Relaxed structures: Pnma YScO3(110) on R-3 La4Ti3O12(0001)

1 cell of YScO3(110) on 2 of La4Ti3O12(0001), with [001] along [1-210]; the film is strained by +2.5% and −1.3% in the plane and −0.4% along its normal. The learned potential PET-MAD placed the film on the substrate, for up to three pairs of terminations. DFT then relaxed up to 6 Å on each side of the interface, with the rest of the substrate held and the rest of the film rigid, and the same atoms of each slab alone.

The interface (24 La, 120 O, 16 Sc, 18 Ti and 16 Y atoms), relaxed in r2SCAN+rVV10:
194
Lattice="5.5496 0 0 0 9.6121 0 0 0 57.6" pbc="T T F"
La 0 3.211 6.935
La 2.775 8.017 6.935
O 3.93 0.423 6.964
O 1.173 1.196 6.966
O 3.224 3.193 6.965
O 1.155 5.229 6.964
O 3.948 6.003 6.966
O 0.45 7.999 6.965
Ti 2.774 1.603 7.745
Ti 5.548 6.41 7.745
La 5.548 0.001 8.873
La 2.773 4.807 8.873
O 4.364 2.112 9.085
O 1.534 2.727 9.078
O 5.191 4.768 9.076
O 1.59 6.918 9.085
O 4.309 7.533 9.078
O 2.417 9.574 9.076
Ti 0 3.204 10.216
Ti 2.775 8.01 10.216
O 0.339 1.615 11.27
O 4.009 3.713 11.273
O 1.22 4.294 11.262
O 3.114 6.421 11.27
O 1.234 8.519 11.273
O 3.995 9.1 11.262
La 2.775 1.602 11.369
La 0 6.408 11.369
Ti 0 0 12.552
Ti 2.775 4.806 12.552
O 1.602 0.502 13.368
O 4.314 1.136 13.368
O 2.409 3.168 13.368
O 4.377 5.308 13.368
O 1.539 5.942 13.368
O 5.183 7.974 13.368
La 0 3.204 13.67
La 2.775 8.01 13.67
La 2.775 1.602 15.368
La 0 6.408 15.368
O 0.366 1.638 15.671
O 4.01 3.67 15.671
O 1.173 4.304 15.671
O 3.141 6.444 15.671
O 1.236 8.476 15.671
O 3.948 9.11 15.671
Ti 0 0 16.486
Ti 2.775 4.806 16.486
La 0 3.204 17.67
La 2.775 8.01 17.67
O 1.549 0.525 17.787
O 4.321 1.079 17.787
O 2.454 3.202 17.787
O 4.324 5.331 17.787
O 1.546 5.885 17.787
O 5.229 8.008 17.787
Ti 2.775 1.602 18.866
Ti 0 6.408 18.866
O 3.095 0.002 19.946
O 1.229 2.125 19.946
O 4.001 2.679 19.946
O 0.32 4.808 19.946
O 4.004 6.931 19.946
O 1.226 7.486 19.946
La 0 0 20.063
La 2.775 4.806 20.063
Ti 0 3.204 21.246
Ti 2.775 8.01 21.246
O 5.183 1.566 22.062
O 1.602 3.706 22.062
O 4.314 4.34 22.062
O 2.409 6.372 22.062
O 4.377 8.512 22.062
O 1.539 9.146 22.062
La 2.775 1.602 22.364
La 0 6.408 22.364
La 0 0 24.062
La 2.775 4.806 24.062
O 3.141 0.036 24.365
O 1.236 2.068 24.365
O 3.948 2.702 24.365
O 0.366 4.842 24.365
O 4.01 6.874 24.365
O 1.173 7.508 24.365
Ti 0 3.204 25.18
Ti 2.775 8.01 25.18
La 2.766 1.569 26.334
O 5.205 1.548 26.438
O 2.497 6.334 26.39
La 0.005 6.44 26.378
O 1.577 3.66 26.499
O 4.358 4.253 26.541
O 1.456 8.932 26.485
O 4.216 8.569 26.595
Ti 0.006 0.027 27.601
Ti 2.766 4.861 27.582
O 1.434 1.058 28.367
O 1.156 5.41 28.438
La 0.019 3.211 28.619
O 3.927 5.981 28.709
O 3.075 3.311 28.82
O 0.215 8.095 28.816
La 2.723 8.073 28.765
O 4.228 0.731 28.851
Ti 2.66 1.568 29.986
Ti 0.074 6.441 30.035
O 1.103 2.336 30.585
O 5.373 4.685 30.61
O 1.756 6.775 30.614
O 2.338 9.507 30.622
La 2.786 4.745 30.947
La 5.509 0.063 31.127
O 3.804 2.078 31.381
O 4.814 7.389 31.413
Y 5.369 3.304 32.526
O 1.879 3.701 32.81
O 4.032 5.134 32.853
O 0.585 1.089 33.046
Sc 2.499 1.785 33.585
Sc 5.019 6.724 33.575
O 4.177 2.792 34.322
O 3.253 0.105 34.36
Y 2.617 4.789 34.605
O 0.565 8.08 34.731
O 0.415 5.296 34.834
O 3.56 6.836 34.884
Y 5.281 0.531 35.065
O 1.499 2.524 35.28
Sc 2.43 8.347 35.703
Sc 5.319 3.552 35.938
O 3.659 4.578 36.539
Y 5.179 6.663 36.7
O 4.6 1.822 36.83
O 1.422 0.18 36.931
O 4.166 8.642 37.01
O 1.79 6.964 37.235
Y 2.45 2.147 37.316
O 0.869 4.119 37.576
Sc 5.299 0.409 38.161
Sc 2.524 5.215 38.161
O 4.243 6.271 38.739
Y 2.603 8.252 39.042
O 3.243 3.448 39.051
O 3.581 0.632 39.341
O 0.804 1.839 39.288
Y 5.38 3.832 39.588
O 0.468 8.638 39.583
O 1.468 5.814 39.889
Sc 2.524 2.062 40.466
Sc 5.299 6.87 40.466
O 3.58 7.924 41.045
Y 5.219 0.295 41.347
O 4.581 5.104 41.356
O 4.242 2.288 41.646
O 1.467 3.494 41.592
O 1.806 0.679 41.888
Y 2.445 5.487 41.891
O 0.806 7.469 42.195
Sc 5.299 3.717 42.772
Sc 2.524 8.523 42.772
O 4.243 9.58 43.351
Y 2.603 1.948 43.653
O 3.243 6.757 43.662
O 0.804 5.148 43.899
O 3.581 3.94 43.952
O 0.468 2.334 44.194
Y 5.38 7.14 44.199
O 1.468 9.123 44.5
Sc 5.299 0.566 45.077
Sc 2.524 5.37 45.077
O 3.601 1.63 45.638
Y 5.227 3.644 45.922
O 4.575 8.422 45.967
O 4.229 5.609 46.246
O 1.396 6.78 46.179
O 1.818 3.97 46.447
Y 2.432 8.724 46.472
O 0.839 1.182 46.767
Sc 2.527 2.215 47.269
Sc 5.233 7.037 47.485
O 4.232 3.266 47.914
Y 2.483 5.237 48.264
O 3.296 0.495 48.373
O 3.401 7.269 48.445
O 0.845 8.556 48.387
O 0.43 5.639 48.803
Y 5.512 0.98 48.854
O 1.386 2.859 48.98
Sc 2.414 8.701 49.535
Sc 5.094 3.998 49.568
O 3.278 4.541 50.224
O 4.7 2.2 50.543
O 1.612 0.483 50.639
Y 2.614 2.417 50.69

The strained slab of Pnma YScO3(110) alone (48 O, 16 Sc and 16 Y atoms), relaxed in r2SCAN+rVV10:
80
Lattice="5.5496 0 0 0 9.6121 0 0 0 32" pbc="T T F"
Y 5.416 3.366 6.949
O 4.408 5.295 6.967
O 1.954 3.572 7.069
O 0.525 1.235 7.406
Sc 2.339 1.774 8.056
Sc 5.196 6.68 8.09
O 4.169 2.907 8.65
O 3.223 0.129 8.809
Y 2.748 4.781 8.779
O 0.528 5.261 9.236
O 3.632 6.813 9.241
O 0.632 8.106 9.179
Y 5.272 0.536 9.364
O 1.474 2.514 9.707
Sc 2.471 8.344 10.131
Sc 5.319 3.555 10.354
O 3.632 4.588 10.86
Y 5.217 6.655 11.142
O 4.603 1.803 11.176
O 1.466 0.165 11.367
O 4.185 8.607 11.43
O 1.812 6.962 11.648
Y 2.465 2.132 11.709
O 0.846 4.142 11.983
Sc 5.313 0.403 12.543
Sc 2.538 5.209 12.543
O 4.257 6.265 13.122
O 3.257 3.442 13.433
Y 2.617 8.246 13.424
O 3.595 0.626 13.723
O 0.819 1.833 13.67
Y 5.394 3.826 13.97
O 0.482 8.632 13.965
O 1.482 5.808 14.271
Sc 2.538 2.056 14.848
Sc 5.314 6.864 14.848
O 3.594 7.918 15.427
Y 5.233 0.289 15.729
O 4.595 5.098 15.738
O 4.256 2.281 16.028
O 1.482 3.487 15.974
O 1.82 0.673 16.27
Y 2.459 5.481 16.274
O 0.82 7.463 16.577
Sc 5.313 3.711 17.154
Sc 2.538 8.517 17.155
O 4.257 9.574 17.733
Y 2.617 1.942 18.035
O 3.257 6.751 18.044
O 3.595 3.934 18.334
O 0.819 5.142 18.282
O 0.482 2.328 18.576
Y 5.394 7.134 18.581
O 1.482 9.117 18.883
Sc 5.314 0.56 19.46
Sc 2.538 5.364 19.46
O 3.615 1.624 20.02
Y 5.241 3.638 20.304
O 4.589 8.416 20.35
O 4.243 5.603 20.629
O 1.41 6.774 20.561
O 1.832 3.964 20.83
Y 2.446 8.718 20.854
O 0.853 1.176 21.149
Sc 2.541 2.208 21.651
Sc 5.247 7.03 21.867
O 4.246 3.26 22.296
Y 2.497 5.231 22.646
O 3.31 0.488 22.755
O 3.416 7.263 22.827
O 0.859 8.55 22.77
Y 5.526 0.974 23.236
O 0.444 5.633 23.185
O 1.4 2.853 23.363
Sc 2.428 8.695 23.917
Sc 5.108 3.992 23.95
O 3.292 4.535 24.606
O 4.714 2.194 24.925
O 1.626 0.477 25.021
Y 2.628 2.411 25.072

The interface (24 La, 120 O, 16 Sc, 18 Ti and 16 Y atoms), relaxed in r2SCAN+rVV10:
194
Lattice="5.5496 0 0 0 9.6121 0 0 0 57.6" pbc="T T F"
La 0 3.211 6.835
La 2.775 8.017 6.835
O 3.93 0.423 6.865
O 1.173 1.196 6.866
O 3.224 3.193 6.866
O 1.155 5.229 6.865
O 3.948 6.003 6.866
O 0.45 7.999 6.866
Ti 2.774 1.603 7.645
Ti 5.548 6.41 7.645
La 5.548 0.001 8.773
La 2.773 4.807 8.773
O 4.364 2.112 8.985
O 1.534 2.727 8.979
O 5.191 4.768 8.976
O 1.59 6.918 8.985
O 4.309 7.533 8.979
O 2.417 9.574 8.976
Ti 0 3.204 10.117
Ti 2.775 8.01 10.117
O 0.339 1.615 11.17
O 4.009 3.713 11.174
O 1.22 4.294 11.163
O 3.114 6.421 11.17
O 1.234 8.519 11.174
O 3.995 9.1 11.163
La 2.775 1.602 11.27
La 0 6.408 11.27
Ti 0 0 12.453
Ti 2.775 4.806 12.453
O 1.602 0.502 13.269
O 4.314 1.136 13.269
O 2.409 3.168 13.269
O 4.377 5.308 13.269
O 1.539 5.942 13.269
O 5.183 7.974 13.269
La 0 3.204 13.571
La 2.775 8.01 13.571
La 2.775 1.602 15.269
La 0 6.408 15.269
O 0.366 1.638 15.571
O 4.01 3.67 15.571
O 1.173 4.304 15.571
O 3.141 6.444 15.571
O 1.236 8.476 15.571
O 3.948 9.11 15.571
Ti 0 0 16.387
Ti 2.775 4.806 16.387
La 0 3.204 17.57
La 2.775 8.01 17.57
O 1.549 0.525 17.687
O 4.321 1.079 17.687
O 2.454 3.202 17.687
O 4.324 5.331 17.687
O 1.546 5.885 17.687
O 5.229 8.008 17.687
Ti 2.775 1.602 18.767
Ti 0 6.408 18.767
O 3.095 0.002 19.846
O 1.229 2.125 19.846
O 4.001 2.679 19.846
O 0.32 4.808 19.846
O 4.004 6.931 19.846
O 1.226 7.486 19.846
La 0 0 19.964
La 2.775 4.806 19.964
Ti 0 3.204 21.147
Ti 2.775 8.01 21.147
O 5.183 1.566 21.963
O 1.602 3.706 21.963
O 4.314 4.34 21.963
O 2.409 6.372 21.963
O 4.377 8.512 21.963
O 1.539 9.146 21.963
La 2.775 1.602 22.265
La 0 6.408 22.265
La 0 0 23.963
La 2.775 4.806 23.963
O 3.141 0.036 24.265
O 1.236 2.068 24.265
O 3.948 2.702 24.265
O 0.366 4.842 24.265
O 4.01 6.874 24.265
O 1.173 7.508 24.265
Ti 0 3.204 25.081
Ti 2.775 8.01 25.081
La 2.772 1.605 26.245
La 5.541 6.397 26.234
O 4.263 4.324 26.274
O 4.349 8.66 26.287
O 1.495 3.865 26.36
O 1.564 9.133 26.375
O 5.32 1.676 26.518
O 2.55 6.5 26.534
Ti 2.812 4.735 27.517
Ti 5.513 9.569 27.508
O 3.011 2.974 28.257
O 0.196 7.794 28.272
La 0.045 3.19 28.578
La 2.66 8.046 28.571
O 4.064 0.42 28.663
O 4.199 5.387 28.693
O 1.28 0.747 28.823
O 1.419 5.315 28.771
Ti 5.53 6.447 29.834
Ti 2.781 1.772 29.938
O 4.085 7.409 30.355
O 4.446 2.518 30.456
O 1.565 2.982 30.545
O 1.326 7.437 30.573
La 5.383 9.463 30.965
La 2.746 5.221 31.072
O 2.928 0.591 31.333
O 5.467 5.271 31.376
Y 5.354 3.232 32.415
O 0.579 1.209 32.675
O 3.173 3.488 32.655
O 5.015 8.241 32.937
Sc 2.546 1.541 33.224
O 2.239 6.04 33.201
Sc 0.301 6.481 33.337
O 5.126 4.728 34.203
Y 5.522 9.576 34.513
O 2.192 0.063 34.647
O 4.276 1.904 34.59
O 1.643 2.76 34.697
Y 2.923 4.564 34.653
O 0.697 7.302 35.168
Sc 5.53 3.231 35.698
Sc 2.56 7.968 35.712
O 4.26 9.063 36.314
O 3.35 6.199 36.369
Y 2.786 1.446 36.451
O 3.723 3.479 36.817
O 0.858 4.633 36.919
O 0.576 1.762 37.032
Y 5.433 6.633 37.094
O 1.571 8.62 37.358
Sc 5.4 0.082 37.955
Sc 2.625 4.888 37.954
O 3.681 1.139 38.533
Y 5.321 3.119 38.835
O 4.681 7.928 38.844
O 4.343 5.111 39.134
O 1.57 6.319 39.081
O 1.906 3.505 39.376
Y 2.544 8.311 39.382
O 0.907 0.681 39.682
Sc 2.624 1.737 40.26
Sc 5.4 6.541 40.26
O 4.344 2.791 40.839
Y 2.705 4.775 41.14
O 3.343 9.584 41.149
O 3.682 6.767 41.44
O 0.907 7.973 41.385
Y 5.479 0.354 41.685
O 0.569 5.159 41.681
O 1.568 2.337 41.989
Sc 5.4 3.39 42.566
Sc 2.625 8.197 42.566
O 3.681 4.447 43.144
Y 5.321 6.428 43.446
O 4.681 1.624 43.456
O 1.57 0.015 43.693
O 4.343 8.42 43.746
Y 2.544 2.008 43.993
O 1.906 6.814 43.988
O 0.907 3.99 44.294
Sc 5.4 0.238 44.871
Sc 2.624 5.045 44.871
O 4.344 6.133 45.477
Y 2.741 8.029 45.742
O 3.312 3.28 45.751
O 0.901 1.716 45.877
O 3.669 0.438 46.089
Y 5.453 3.698 46.29
O 0.616 8.504 46.387
O 1.595 5.675 46.53
Sc 2.511 1.894 47.093
Sc 5.532 6.721 47.272
O 3.767 7.805 47.841
O 4.757 4.989 48.015
Y 5.074 0.211 48.157
O 1.466 3.316 48.216
O 4.235 2.209 48.257
Y 2.627 5.189 48.512
O 1.665 0.528 48.564
O 1.242 6.902 49.017
Sc 2.499 8.455 49.243
Sc 5.226 3.519 49.522
O 3.821 0.02 50.049
Y 2.536 2.015 50.185
O 3.413 4.004 50.231
O 0.592 2.403 50.783

The strained slab of Pnma YScO3(110) alone (48 O, 16 Sc and 16 Y atoms), relaxed in r2SCAN+rVV10:
80
Lattice="5.5496 0 0 0 9.6121 0 0 0 32" pbc="T T F"
O 3.369 2.743 6.66
O 0.634 1.121 7.187
Y 5.324 3.113 7.221
O 1.053 5.098 7.369
Sc 2.453 1.6 7.895
Sc 5.278 6.275 8.166
O 4.02 7.829 8.402
O 4.447 4.604 8.859
Y 5.403 9.543 8.901
O 4.231 1.799 9.202
O 1.451 2.914 9.152
Y 2.303 4.907 9.264
O 1.983 0.128 9.393
O 0.994 6.923 9.569
Sc 2.762 8.009 10.13
Sc 5.282 3.226 10.316
O 4.367 9.054 10.883
O 3.39 6.23 11.029
Y 2.679 1.413 11.124
O 0.894 4.684 11.326
O 3.669 3.405 11.53
O 0.537 1.838 11.653
Y 5.513 6.707 11.675
O 1.57 8.607 11.93
Sc 5.401 0.079 12.541
Sc 2.627 4.885 12.541
O 3.683 1.135 13.12
Y 5.323 3.116 13.422
O 4.683 7.925 13.431
O 4.345 5.108 13.721
O 1.572 6.316 13.668
O 1.908 3.502 13.963
Y 2.546 8.308 13.968
O 0.909 0.678 14.269
Sc 2.626 1.734 14.846
Sc 5.402 6.538 14.846
O 4.346 2.788 15.425
Y 2.707 4.772 15.727
O 3.345 9.581 15.736
O 3.683 6.764 16.026
O 0.909 7.97 15.972
Y 5.481 0.351 16.271
O 0.571 5.156 16.268
O 1.57 2.334 16.575
Sc 5.401 3.387 17.152
Sc 2.627 8.194 17.152
O 3.683 4.444 17.731
O 4.683 1.621 18.042
Y 5.323 6.425 18.033
O 1.572 0.012 18.279
O 4.345 8.416 18.332
Y 2.546 2.004 18.579
O 1.908 6.811 18.574
O 0.909 3.987 18.88
Sc 5.402 0.235 19.457
Sc 2.626 5.042 19.457
O 4.346 6.13 20.063
O 3.314 3.277 20.338
Y 2.743 8.026 20.328
O 0.902 1.712 20.463
O 3.671 0.435 20.676
Y 5.455 3.695 20.877
O 0.618 8.501 20.973
O 1.597 5.671 21.117
Sc 2.513 1.891 21.679
Sc 5.534 6.717 21.859
O 3.769 7.801 22.428
O 4.759 4.985 22.602
Y 5.076 0.208 22.743
O 4.237 2.206 22.844
O 1.468 3.313 22.802
Y 2.629 5.186 23.098
O 1.667 0.524 23.151
O 1.244 6.899 23.604
Sc 2.501 8.452 23.83
Sc 5.228 3.516 24.108
O 3.823 0.017 24.636
Y 2.538 2.012 24.772
O 3.415 4.001 24.818
O 0.594 2.4 25.369
